Relaxed structures from a DFT study of these cases:
- B on Si's site with added H near the interface of HfO2/SiO2 on Si0.75Ge0.25(001) strained to Si
- B on Si's site near the interface of HfO2/SiO2 on Si0.75Ge0.25(001) strained to Si

They can include metastable forms and reference structures, such as a clean host or a free molecule. Learned potentials proposed many of the starting structures, and made any amorphous part.

A periodic cell (BGe22H5Hf33O130Si99, charge -2), relaxed in r2SCAN:
290
Lattice="10.8885 0 0 0 10.8885 0 1.0626 -0.3853 38.1647" pbc="T T T"
O 2.839 2.762 0.044
O 8.309 8.132 0.096
Si 4.042 3.861 0.239
Si 9.47 9.272 0.22
Si 1.592 1.75 0.343
Si 1.991 7.062 0.32
Si 4.06 9.389 0.301
Si 7.2 6.987 0.418
Si 7.491 1.804 0.515
Si 9.131 3.571 0.504
Si 0.235 8.143 1.523
Ge 2.821 0.059 1.563
Si 5.664 2.777 1.633
Ge 5.584 8.185 1.647
Si 8.505 0.05 1.655
Ge 8.296 5.396 1.748
Si 3.062 5.504 1.655
Ge 0.066 2.76 1.776
Si 4.282 1.38 2.969
Ge 1.553 4.211 3.024
Si 9.797 6.794 2.987
Si 1.514 9.527 2.997
Ge 7.013 9.614 2.997
Si 4.33 6.806 3.127
Si 9.762 1.298 3.191
Si 6.909 4.098 3.156
Si 5.606 0.044 4.4
Ge 2.922 2.738 4.397
Si 8.341 2.718 4.449
Si 2.91 8.201 4.391
Ge 8.393 8.162 4.381
Si 0.253 -0.035 4.496
Si 0.193 5.511 4.457
Si 5.642 5.478 4.539
Si 6.965 1.377 5.78
Si 4.256 4.11 5.818
Si 9.731 4.099 5.809
Si 1.563 6.855 5.777
Si 9.733 9.53 5.801
Si 4.277 9.55 5.799
Si 1.574 1.371 5.85
Si 7.027 6.838 5.862
Ge 8.347 0.014 7.165
Si 2.974 0.055 7.202
Si 0.202 2.748 7.213
Ge 5.598 2.713 7.184
Ge 2.889 5.477 7.191
Si 8.397 5.471 7.198
Si 5.647 8.206 7.216
Ge 11.069 8.157 7.189
Si 4.261 1.397 8.647
Si 9.706 1.387 8.574
Si 1.584 4.072 8.608
Ge 6.989 4.122 8.577
Si 4.308 6.803 8.578
Si 9.719 6.807 8.612
Ge 1.566 9.577 8.567
Si 6.997 9.571 8.611
Si 11.044 0.031 9.934
Si 11.098 5.441 9.94
Si 5.7 0.092 9.994
Ge 8.296 2.679 10.024
Si 3.073 2.9 10.023
Si 5.623 5.46 9.984
Ge 2.957 8.176 9.978
Si 8.367 8.206 9.961
Si 1.598 1.442 11.09
Si 9.7 4.118 11.277
Si 1.547 6.793 11.332
Si 6.994 6.837 11.283
Si 4.367 9.587 11.294
Si 9.682 9.588 11.361
Si 6.853 1.474 11.577
Si 4.681 4.217 11.784
Ge 2.982 0.169 12.507
Ge 11.064 2.655 12.518
H 5.521 5.246 12.664
Ge 8.3 5.427 12.69
Si 2.951 5.538 12.734
Ge 5.668 8.192 12.741
Si 11.089 8.197 12.664
Si 8.306 0.016 12.806
B 5.707 2.675 12.795
Si 1.667 9.607 13.845
Si 4.441 1.489 13.92
Ge 1.53 4.069 13.898
Si 6.853 3.939 13.999
Si 9.728 6.838 14.036
Si 9.784 1.333 14.067
Si 4.221 6.921 14.2
Ge 7.014 9.528 14.35
Si 2.72 2.503 15.154
Si 10.86 5.195 15.215
Si 0.591 0.197 15.258
Si 8.638 2.98 15.258
Si 3.29 8.819 15.332
Si 5.043 10.528 15.325
Si 5.844 5.664 15.355
Si 8.219 7.789 15.576
O 1.696 1.331 15.692
O 9.72 4.13 15.804
O 7.091 6.637 15.819
H 0.724 5.804 16.337
O 8.128 2.21 16.637
O 3.107 3.281 16.552
H 5.279 0.059 16.743
O 11.202 10.301 16.7
O 5.168 5.336 16.834
O 2.492 8.693 16.822
O 8.849 8.022 17.111
Si 1.27 9.38 17.639
Si 7.871 2.693 18.138
Si 2.612 3.365 18.071
O 6.475 3.51 18.184
O 1.08 3.951 18.214
O 10.037 5.897 18.202
Si 5.316 4.634 18.252
Si 9.778 7.491 18.32
O 11.199 8.262 18.336
O 2.688 1.896 18.737
O 9.24 3.435 18.661
O 3.823 4.213 18.783
Si 10.516 4.458 18.776
O 1.926 10.246 18.861
O 7.526 1.442 19.095
O 5.916 5.593 19.44
Si 2.055 0.753 19.653
O 9.019 7.742 19.788
O 0.56 1.29 20.049
O 6.68 10.052 20.143
Si 7.549 0.529 20.397
O 10.747 4.678 20.369
O 9.133 0.219 20.66
Si 6.372 5.172 20.93
O 2.914 0.573 21.021
Si 10.403 1.02 21.216
O 7.822 4.531 21.236
Si 9.197 7.973 21.375
Hf 6.002 8.768 21.439
O 5.279 4.138 21.588
O 6.363 6.633 21.672
O 7.062 1.21 21.781
O 3.246 5.746 21.824
O 10.344 8.943 21.795
Hf 9.72 4.449 21.949
O 10.029 2.396 22.077
O 4.15 8.218 22.068
O 9.329 6.559 22.235
O 7.844 8.534 22.206
O 2.835 3.135 22.322
Si 3.884 4.35 22.338
O 1.548 7.687 22.315
O 11.088 0.277 22.492
Si 3.009 7.17 22.533
O 5.416 10.242 22.721
Hf 3.125 1.022 22.915
O 11.283 4.798 23.301
Hf 0.696 9.227 23.289
O 2.595 9.945 23.449
Hf 7.575 6.6 23.469
Hf 6.573 0.835 23.662
O 4.888 1.927 23.721
O 1.593 1.807 23.904
O 3.84 4.578 24.002
O 6.461 4.978 23.983
Hf 10.435 1.532 24.105
O 8.852 4.845 24.114
O 8.404 1.958 24.164
O 3.338 7.183 24.21
O 5.878 7.583 24.209
Hf 1.841 3.819 24.324
Hf 4.447 9.171 24.268
O 11.456 7.818 24.824
Hf 10.421 6.019 24.876
O 8.716 7.43 24.935
O 10.632 10.592 24.889
O 6.219 10.132 25.039
Hf 5.035 5.9 25.142
O 3.715 0.319 25.228
Hf 7.501 3.586 25.167
O 10.992 3.058 25.417
O 1.37 5.468 25.62
O 6.569 1.655 25.688
Hf 4.532 2.176 25.859
O 2.712 3.001 26.058
O 5.583 3.991 26.098
Hf 2.152 7.302 26.165
O 3.711 8.755 26.181
O 6.691 6.258 26.488
O 3.752 6.003 26.666
O 8.601 9.753 26.673
O 9.783 5.984 26.758
Hf 6.819 -0.253 26.897
Hf 8.294 7.567 26.927
Hf 10.521 10.405 26.942
O 1.454 0.76 27.008
O 1.28 9.107 27.027
O 7.991 3.741 27.062
Hf 3.022 10.457 27.058
O 9.921 1.436 27.193
Hf 0.938 2.7 27.309
O 4.687 0.887 27.51
O 6.482 8.817 27.71
Hf 6.505 4.9 28.049
O 1.942 6.891 28.227
O 9.97 7.932 28.171
O 7.261 1.123 28.339
O 10.386 3.901 28.352
Hf 8.874 2.482 28.534
O 2.234 3.78 28.475
O 4.898 3.669 28.628
Hf 3.378 5.458 28.653
O 8.021 6.157 28.703
Hf 9.953 5.842 28.902
O 5.22 6.384 29.004
O 2.771 9.707 29.028
O 10.615 10.32 29.029
Hf 0.829 8.497 29.135
Hf 5.592 1.868 29.359
O 0.918 1.855 29.503
Hf 5.756 8.324 29.542
O 7.296 3.454 29.559
O 5.407 10.485 29.824
O 3.719 1.499 30.046
O 11.063 6.921 30.264
O 9.274 1.865 30.425
Hf 2.349 2.96 30.357
O 2.893 5.101 30.537
O 7.373 8.198 30.517
Hf 10.893 0.476 30.741
Hf 3.602 10.356 30.681
O 9.533 4.652 30.885
O 4.398 8.464 31.043
O 0.907 9.346 31.043
O 5.841 2.495 31.391
Hf 7.922 3.231 31.554
O 1.938 0.841 31.753
O 1.045 3.671 31.809
Si 10.566 4.488 32.111
Si 7.704 8.388 32.089
O 3.493 3.367 32.223
O 7.062 4.918 32.218
O 9.164 7.823 32.342
Hf 11.157 7.857 32.309
O 9.873 0.082 32.43
O 2.384 7.199 32.413
O 7.46 9.935 32.466
Hf 2.504 5.169 32.624
Si 4.824 2.588 32.671
O 7.794 1.685 32.769
O 11.226 5.799 32.773
O 6.491 7.576 32.901
O 3.198 9.823 32.853
O 4.252 1.098 33.019
Si 8.4 0.232 33.082
Si 2.737 0.463 33.147
O 4.715 5.931 33.088
Hf 4.042 7.937 33.124
O 9.737 3.575 33.203
Si 6.365 5.922 33.242
O 5.431 3.306 34
O 11.174 8.718 34.086
O 1.91 0.769 34.458
O 2.436 5.184 34.576
O 7.175 5.825 34.65
O 8.25 0.054 34.701
Si 9.963 3.422 34.877
O 3.403 7.591 34.967
O 11.494 2.872 35.188
O 8.764 2.493 35.39
O 9.623 4.906 35.399
O 9.242 7.459 35.374
O 3.472 2.531 35.451
Si 5.1 2.785 35.539
Si 10.738 8.132 35.527
O 6.176 1.545 35.646
Si 1.942 1.95 35.59
Si 8.475 6.051 35.622
Si 2.426 6.431 35.612
Si 7.789 1.225 35.723
O 11.801 6.957 35.846
O 5.438 3.78 36.778
O 10.81 9.198 36.769
O 1.849 1.261 37.042
O 2.825 5.864 37.074
O 7.861 5.976 37.113
O 8.115 0.771 37.218
H 5.766 9.574 37.248
H 10.664 3.599 37.329
O 4.011 7.904 37.968

A periodic cell (BGe22H5Hf33O130Si99, charge -2), relaxed in r2SCAN:
290
Lattice="10.8885 0 0 0 10.8885 0 1.0626 -0.3853 38.1647" pbc="T T T"
O 2.839 2.763 0.047
O 8.311 8.131 0.098
Si 4.043 3.859 0.241
Si 9.471 9.271 0.22
Si 1.593 1.749 0.345
Si 1.994 7.063 0.32
Si 4.062 9.389 0.303
Si 7.201 6.986 0.42
Si 7.492 1.804 0.514
Si 9.132 3.572 0.506
Si 0.237 8.141 1.523
Ge 2.821 0.058 1.565
Si 5.665 2.773 1.633
Ge 5.585 8.185 1.649
Si 8.505 0.049 1.652
Si 3.067 5.504 1.653
Ge 0.066 2.76 1.777
Ge 8.296 5.395 1.752
Si 4.283 1.377 2.972
Ge 1.56 4.21 3.02
Si 9.8 6.793 2.99
Si 1.513 9.525 2.998
Ge 7.015 9.617 2.997
Si 4.333 6.803 3.129
Si 9.76 1.296 3.189
Si 6.907 4.097 3.158
Si 5.607 0.043 4.405
Ge 2.924 2.737 4.397
Si 2.909 8.196 4.391
Ge 8.395 8.164 4.381
Si 0.247 -0.038 4.495
Si 8.338 2.714 4.45
Si 0.203 5.508 4.454
Si 5.644 5.477 4.546
Si 1.574 1.365 5.843
Si 6.963 1.378 5.788
Si 4.257 4.105 5.824
Si 9.737 4.096 5.797
Si 1.563 6.853 5.783
Si 4.28 9.539 5.796
Si 9.731 9.528 5.807
Si 7.035 6.84 5.862
Si 2.976 0.046 7.188
Ge 8.341 0.007 7.173
Ge 5.611 2.729 7.197
Si 11.08 2.734 7.204
Ge 2.896 5.481 7.199
Si 8.419 5.476 7.184
Si 5.648 8.2 7.219
Ge 11.068 8.156 7.197
Si 4.283 1.373 8.63
Si 9.703 1.379 8.58
Si 1.529 4.107 8.593
Ge 7.018 4.145 8.57
Si 4.306 6.812 8.597
Si 9.721 6.807 8.625
Ge 1.569 9.575 8.567
Si 6.991 9.561 8.623
Si 11.02 -0.001 9.93
Si 2.941 2.797 9.933
Si 5.699 0.083 10.008
Ge 8.3 2.685 10.018
Si 5.616 5.446 9.983
Si 11.095 5.464 9.979
Ge 2.947 8.174 9.988
Si 8.352 8.189 9.968
H 5.492 2.783 10.302
Si 1.542 1.393 11.137
Si 4.645 3.745 11.331
Si 9.692 4.112 11.288
Si 6.968 6.827 11.295
Si 4.371 9.568 11.3
Si 1.605 6.762 11.377
Si 9.677 9.558 11.376
Si 6.833 1.503 11.556
Ge 2.996 0.158 12.525
Ge 11.059 2.669 12.555
Si 3.107 5.441 12.635
Ge 8.277 5.426 12.696
Si 11.104 8.176 12.667
Si 8.302 0.015 12.792
B 5.694 2.69 12.83
Ge 5.667 8.182 12.767
Si 4.44 1.495 13.95
Ge 1.585 4.097 13.868
Si 1.66 9.605 13.856
Si 6.829 3.944 14.021
Si 9.722 6.836 14.035
Si 9.767 1.325 14.072
Si 4.202 6.891 14.189
Ge 7.026 9.53 14.352
Si 2.71 2.51 15.16
Si 8.634 2.987 15.249
Si 10.881 5.193 15.186
Si 0.583 0.204 15.269
Si 3.289 8.804 15.332
Si 5.047 10.512 15.329
Si 5.838 5.684 15.369
Si 8.222 7.792 15.583
O 1.682 1.342 15.703
O 9.732 4.125 15.768
O 7.095 6.639 15.838
H 0.726 5.799 16.323
O 8.108 2.238 16.63
O 3.101 3.289 16.556
O 11.204 10.3 16.709
H 5.279 0.029 16.753
O 5.166 5.337 16.842
O 2.493 8.685 16.824
O 8.856 8.033 17.114
Si 1.275 9.378 17.643
Si 7.864 2.703 18.139
Si 2.606 3.37 18.075
O 6.464 3.51 18.207
O 1.075 3.953 18.217
O 10.038 5.902 18.197
Si 5.308 4.639 18.262
Si 9.781 7.496 18.323
O 11.203 8.265 18.347
O 2.687 1.902 18.741
O 9.235 3.445 18.654
O 3.815 4.221 18.79
Si 10.512 4.465 18.775
O 1.938 10.247 18.86
O 7.538 1.439 19.087
O 5.909 5.602 19.446
Si 2.056 0.754 19.653
O 9.021 7.744 19.79
O 0.557 1.284 20.046
O 6.68 10.056 20.142
Si 7.549 0.533 20.395
O 10.74 4.685 20.369
O 9.13 0.22 20.668
Si 6.371 5.176 20.933
O 2.914 0.576 21.023
Si 10.403 1.021 21.217
O 7.821 4.534 21.235
Si 9.197 7.975 21.377
Hf 6.002 8.771 21.437
O 5.279 4.141 21.59
O 6.364 6.636 21.676
O 7.055 1.219 21.775
O 3.246 5.749 21.825
O 10.343 8.945 21.798
Hf 9.718 4.451 21.951
O 10.032 2.398 22.076
O 4.151 8.221 22.07
O 9.328 6.562 22.238
O 7.844 8.537 22.207
O 2.833 3.139 22.323
Si 3.883 4.353 22.339
O 1.548 7.69 22.316
O 11.091 0.28 22.494
Si 3.01 7.173 22.534
O 5.418 10.244 22.719
Hf 3.124 1.026 22.916
O 11.282 4.801 23.302
Hf 0.697 9.23 23.291
O 2.596 9.948 23.45
Hf 7.574 6.604 23.472
Hf 6.573 0.839 23.657
O 4.887 1.93 23.72
O 1.592 1.811 23.907
O 3.839 4.58 24.003
O 6.461 4.981 23.984
Hf 10.435 1.536 24.106
O 8.851 4.848 24.116
O 8.404 1.961 24.161
O 3.339 7.186 24.21
O 5.878 7.586 24.212
Hf 1.841 3.822 24.325
Hf 4.448 9.174 24.267
O 11.456 7.821 24.825
Hf 10.421 6.023 24.877
O 8.717 7.435 24.936
O 10.632 10.596 24.89
O 6.22 10.137 25.037
Hf 5.034 5.903 25.143
O 3.714 0.322 25.229
Hf 7.501 3.589 25.168
O 10.991 3.061 25.418
O 1.37 5.471 25.621
O 6.569 1.659 25.686
Hf 4.531 2.18 25.858
O 2.712 3.005 26.059
O 5.583 3.994 26.099
Hf 2.153 7.305 26.165
O 3.712 8.759 26.18
O 6.692 6.261 26.489
O 3.752 6.006 26.667
O 8.601 9.756 26.673
O 9.783 5.987 26.759
Hf 6.819 -0.249 26.896
Hf 8.294 7.57 26.928
Hf 10.521 10.408 26.943
O 1.454 0.763 27.009
O 1.28 9.11 27.027
O 7.991 3.744 27.063
Hf 3.023 10.46 27.058
O 9.921 1.438 27.193
Hf 0.938 2.703 27.31
O 4.688 0.89 27.51
O 6.481 8.821 27.709
Hf 6.505 4.903 28.05
O 1.942 6.894 28.228
O 9.97 7.935 28.171
O 7.26 1.126 28.338
O 10.386 3.904 28.353
Hf 8.874 2.485 28.534
O 2.233 3.783 28.476
O 4.897 3.673 28.63
Hf 3.378 5.461 28.654
O 8.021 6.16 28.704
Hf 9.953 5.845 28.903
O 5.22 6.387 29.004
O 2.771 9.71 29.028
O 10.616 10.323 29.029
Hf 0.829 8.5 29.136
Hf 5.592 1.871 29.359
O 0.918 1.858 29.504
Hf 5.756 8.328 29.541
O 7.296 3.457 29.559
O 5.408 10.488 29.825
O 3.719 1.502 30.046
O 11.064 6.924 30.264
O 9.274 1.868 30.426
Hf 2.349 2.963 30.357
O 2.894 5.104 30.537
O 7.373 8.2 30.517
Hf 10.894 0.478 30.741
Hf 3.602 10.359 30.682
O 9.534 4.655 30.887
O 4.399 8.467 31.043
O 0.908 9.349 31.044
O 5.841 2.498 31.392
Hf 7.923 3.234 31.554
O 1.939 0.843 31.753
O 1.045 3.674 31.809
Si 10.566 4.491 32.111
Si 7.704 8.391 32.089
O 3.494 3.37 32.223
O 7.063 4.92 32.22
O 9.164 7.826 32.342
Hf 11.158 7.86 32.309
O 9.873 0.084 32.431
O 2.385 7.201 32.413
O 7.46 9.938 32.465
Hf 2.504 5.172 32.624
Si 4.825 2.591 32.672
O 7.795 1.688 32.769
O 11.226 5.801 32.774
O 6.492 7.578 32.902
O 3.199 9.826 32.854
O 4.253 1.101 33.02
Si 8.401 0.234 33.082
Si 2.737 0.465 33.147
O 4.715 5.933 33.088
Hf 4.043 7.939 33.124
O 9.738 3.576 33.204
Si 6.366 5.925 33.243
O 5.431 3.309 34.001
O 11.174 8.719 34.087
O 1.91 0.771 34.459
O 2.437 5.185 34.577
O 8.251 0.055 34.7
O 7.174 5.827 34.651
Si 9.963 3.424 34.878
O 3.403 7.593 34.967
O 11.495 2.874 35.189
O 8.765 2.494 35.39
O 9.623 4.907 35.4
O 9.243 7.46 35.376
O 3.473 2.533 35.453
Si 5.101 2.786 35.539
Si 10.739 8.132 35.528
O 6.176 1.546 35.645
Si 1.942 1.951 35.591
Si 8.474 6.052 35.624
Si 2.426 6.432 35.612
Si 7.789 1.226 35.722
O 11.801 6.957 35.846
O 5.441 3.778 36.78
O 10.811 9.198 36.771
O 1.849 1.262 37.043
O 2.827 5.865 37.074
O 7.862 5.976 37.115
O 8.115 0.773 37.218
H 10.666 3.603 37.332
H 5.771 9.575 37.252
O 4.013 7.905 37.968

A periodic cell (BGe22H5Hf33O130Si99, charge -1, net moment 1 μB), relaxed in r2SCAN:
290
Lattice="10.8885 0 0 0 10.8885 0 1.0626 -0.3853 38.1647" pbc="T T T"
O 2.822 2.791 0.062
O 8.295 8.156 0.11
Si 4.03 3.885 0.228
Si 9.461 9.291 0.206
Si 1.581 1.769 0.336
Si 1.983 7.08 0.307
Si 4.052 9.41 0.291
Si 7.191 7.002 0.408
Si 7.484 1.823 0.503
Si 9.125 3.591 0.497
Si 0.226 8.161 1.508
Ge 2.812 0.08 1.553
Si 8.498 0.069 1.645
Si 5.655 2.803 1.611
Si 3.053 5.527 1.649
Ge 5.574 8.202 1.637
Ge 8.288 5.414 1.741
Ge 0.054 2.775 1.771
Si 4.274 1.409 2.947
Ge 1.54 4.232 3.011
Si 9.789 6.816 2.974
Si 1.5 9.547 2.981
Ge 7.003 9.634 2.983
Si 6.891 4.12 3.139
Si 4.318 6.83 3.12
Si 9.749 1.316 3.183
Si 5.598 0.078 4.376
Si 8.317 2.736 4.428
Ge 2.91 2.759 4.379
Si 0.181 5.531 4.444
Si 2.895 8.227 4.378
Ge 8.385 8.182 4.368
Si 0.239 -0.021 4.485
Si 5.632 5.501 4.53
Si 1.558 1.393 5.829
Si 6.962 1.39 5.773
Si 4.245 4.127 5.801
Si 9.695 4.122 5.777
Si 1.55 6.877 5.763
Si 7.017 6.864 5.849
Si 9.723 9.544 5.794
Si 4.265 9.596 5.766
Ge 8.342 0.025 7.166
Si 2.953 0.074 7.186
Ge 5.598 2.739 7.167
Si 11.036 2.754 7.164
Ge 2.888 5.506 7.17
Si 8.383 5.489 7.188
Ge 11.055 8.169 7.184
Si 5.639 8.265 7.168
Si 1.496 4.121 8.526
Si 4.303 6.878 8.52
Si 4.293 1.386 8.619
Si 9.694 1.399 8.578
Ge 6.995 4.122 8.575
Si 9.703 6.818 8.609
Ge 1.555 9.591 8.556
Si 6.985 9.586 8.612
Si 11.03 0.025 9.934
Si 2.89 2.81 9.862
Si 5.62 5.539 9.896
Si 5.706 0.098 10.025
Ge 8.286 2.676 10.044
Si 11.073 5.457 9.953
Ge 2.952 8.197 9.966
Si 8.343 8.198 9.961
Si 1.573 1.397 11.16
Si 4.135 4.303 11.167
Si 9.687 4.114 11.288
Si 1.534 6.826 11.32
Si 6.981 6.819 11.304
Si 4.368 9.579 11.3
Si 9.681 9.56 11.367
Si 6.922 1.411 11.629
H 5.081 3.216 12.305
Ge 11.058 2.663 12.547
Ge 3.027 0.159 12.56
Ge 8.276 5.399 12.716
Si 2.934 5.568 12.7
Si 11.08 8.191 12.672
Si 8.344 -0.033 12.84
Ge 5.676 8.186 12.751
B 5.879 2.487 13.015
Ge 1.599 4.037 13.892
Si 1.682 9.58 13.858
Si 9.742 6.799 14.045
Si 9.809 1.304 14.086
Si 4.507 1.383 14.056
Si 6.922 3.884 14.106
Si 4.257 6.873 14.188
Ge 7.043 9.477 14.375
Si 2.768 2.473 15.191
Si 10.933 5.181 15.219
Si 0.618 0.172 15.281
Si 8.721 2.953 15.317
Si 3.282 8.742 15.348
Si 5.86 5.626 15.393
Si 5.063 10.401 15.408
Si 8.247 7.745 15.6
O 1.711 1.32 15.695
O 9.824 4.09 15.816
O 7.106 6.602 15.831
H 0.789 5.819 16.329
O 3.105 3.284 16.57
O 8.206 2.174 16.674
O 11.23 10.274 16.712
H 5.3 -0.11 16.835
O 5.141 5.346 16.849
O 2.481 8.623 16.824
O 8.869 8.001 17.119
Si 1.286 9.348 17.665
Si 2.622 3.347 18.101
O 6.503 3.521 18.099
Si 7.89 2.689 18.163
O 1.096 3.941 18.236
O 10.059 5.88 18.187
Si 5.33 4.621 18.262
Si 9.787 7.469 18.345
O 11.204 8.247 18.36
O 2.699 1.867 18.733
O 9.254 3.434 18.684
O 3.848 4.182 18.799
Si 10.533 4.455 18.805
O 1.968 10.221 18.857
O 7.49 1.465 19.123
O 5.945 5.565 19.442
Si 2.076 0.727 19.668
O 9.017 7.715 19.793
O 0.576 1.256 20.046
O 6.68 10.048 20.147
Si 7.549 0.523 20.411
O 10.76 4.697 20.387
O 9.14 0.221 20.627
Si 6.387 5.167 20.947
O 2.934 0.555 21.03
Si 10.407 1.009 21.213
O 7.834 4.519 21.239
Si 9.204 7.965 21.382
Hf 6.006 8.771 21.459
O 5.289 4.135 21.593
O 6.378 6.634 21.668
O 7.081 1.193 21.801
O 3.255 5.738 21.824
O 10.362 8.934 21.768
Hf 9.726 4.441 21.97
O 10.039 2.39 22.064
O 4.153 8.211 22.055
O 9.333 6.555 22.242
O 7.857 8.537 22.211
O 2.85 3.124 22.324
Si 3.893 4.343 22.345
O 1.553 7.677 22.314
O 11.074 0.264 22.495
Si 3.016 7.163 22.531
O 5.408 10.247 22.731
Hf 3.143 1.015 22.932
O 11.291 4.792 23.306
Hf 0.699 9.216 23.286
Hf 7.583 6.605 23.48
O 2.594 9.935 23.451
Hf 6.581 0.828 23.683
O 4.901 1.931 23.732
O 1.596 1.798 23.899
O 3.844 4.575 24.006
O 6.469 4.981 23.982
Hf 10.44 1.523 24.108
O 8.859 4.841 24.113
O 8.411 1.959 24.166
O 3.346 7.181 24.208
O 5.882 7.587 24.202
Hf 1.848 3.81 24.329
Hf 4.446 9.169 24.277
O 11.461 7.81 24.822
Hf 10.428 6.014 24.885
O 8.724 7.43 24.941
O 10.635 10.585 24.891
O 6.221 10.127 25.049
Hf 5.039 5.9 25.142
O 3.717 0.318 25.221
Hf 7.506 3.584 25.169
O 10.999 3.052 25.417
O 1.377 5.461 25.625
O 6.579 1.652 25.699
Hf 4.539 2.178 25.868
O 2.717 2.995 26.06
O 5.588 3.99 26.094
Hf 2.156 7.298 26.167
O 3.714 8.753 26.184
O 6.695 6.257 26.485
O 3.758 6.002 26.667
O 8.602 9.751 26.678
O 9.788 5.98 26.763
Hf 6.82 -0.258 26.909
Hf 8.297 7.567 26.934
Hf 10.521 10.402 26.945
O 1.455 0.757 27.008
O 1.281 9.103 27.026
O 7.995 3.74 27.064
Hf 3.021 10.456 27.058
O 9.922 1.434 27.194
Hf 0.938 2.697 27.313
O 4.689 0.879 27.51
O 6.487 8.807 27.714
Hf 6.507 4.899 28.049
O 1.943 6.887 28.228
O 9.973 7.93 28.172
O 7.262 1.119 28.347
O 10.388 3.898 28.356
Hf 8.875 2.48 28.535
O 2.237 3.776 28.477
O 4.9 3.662 28.621
Hf 3.379 5.454 28.653
O 8.022 6.157 28.704
Hf 9.954 5.84 28.905
O 5.222 6.378 29.007
O 2.77 9.705 29.024
O 10.616 10.318 29.031
Hf 0.832 8.496 29.135
Hf 5.592 1.866 29.361
O 0.918 1.852 29.505
Hf 5.758 8.318 29.544
O 7.296 3.454 29.559
O 5.405 10.478 29.822
O 3.721 1.496 30.05
O 11.064 6.923 30.268
O 9.274 1.866 30.43
Hf 2.348 2.957 30.359
O 2.895 5.1 30.538
O 7.375 8.197 30.521
Hf 10.893 0.475 30.742
Hf 3.6 10.352 30.679
O 9.532 4.654 30.887
O 4.396 8.46 31.044
O 0.913 9.348 31.043
O 5.841 2.495 31.393
Hf 7.922 3.232 31.552
O 1.939 0.844 31.756
O 1.044 3.674 31.81
Si 10.566 4.492 32.11
Si 7.703 8.391 32.091
O 3.492 3.368 32.226
O 7.062 4.919 32.221
Hf 11.156 7.858 32.303
O 9.872 0.082 32.434
O 2.383 7.2 32.415
O 9.163 7.827 32.351
O 7.457 9.938 32.469
Hf 2.503 5.171 32.62
Si 4.824 2.59 32.671
O 7.795 1.691 32.776
O 11.225 5.801 32.776
O 6.49 7.578 32.903
O 3.201 9.826 32.856
O 4.253 1.103 33.033
Si 8.399 0.234 33.081
Si 2.739 0.465 33.147
O 4.713 5.932 33.091
Hf 4.043 7.939 33.119
O 9.737 3.579 33.205
Si 6.363 5.925 33.24
O 5.43 3.313 34
O 11.18 8.72 34.085
O 1.911 0.773 34.46
O 2.43 5.186 34.579
O 8.247 0.058 34.703
O 7.173 5.828 34.651
Si 9.961 3.429 34.873
O 3.403 7.596 34.969
O 11.49 2.879 35.195
O 8.765 2.501 35.4
O 9.622 4.91 35.406
O 9.243 7.464 35.382
O 3.47 2.538 35.464
Si 5.097 2.796 35.533
Si 10.74 8.137 35.521
Si 1.939 1.957 35.584
Si 8.473 6.056 35.615
Si 2.424 6.438 35.605
Si 7.787 1.234 35.717
O 6.174 1.559 35.659
O 11.803 6.968 35.863
O 5.428 3.796 36.775
O 10.802 9.21 36.764
O 1.841 1.272 37.044
O 2.828 5.873 37.073
O 7.858 5.986 37.112
O 8.111 0.778 37.218
H 5.762 9.597 37.244
H 10.673 3.629 37.333
O 4 7.928 37.969
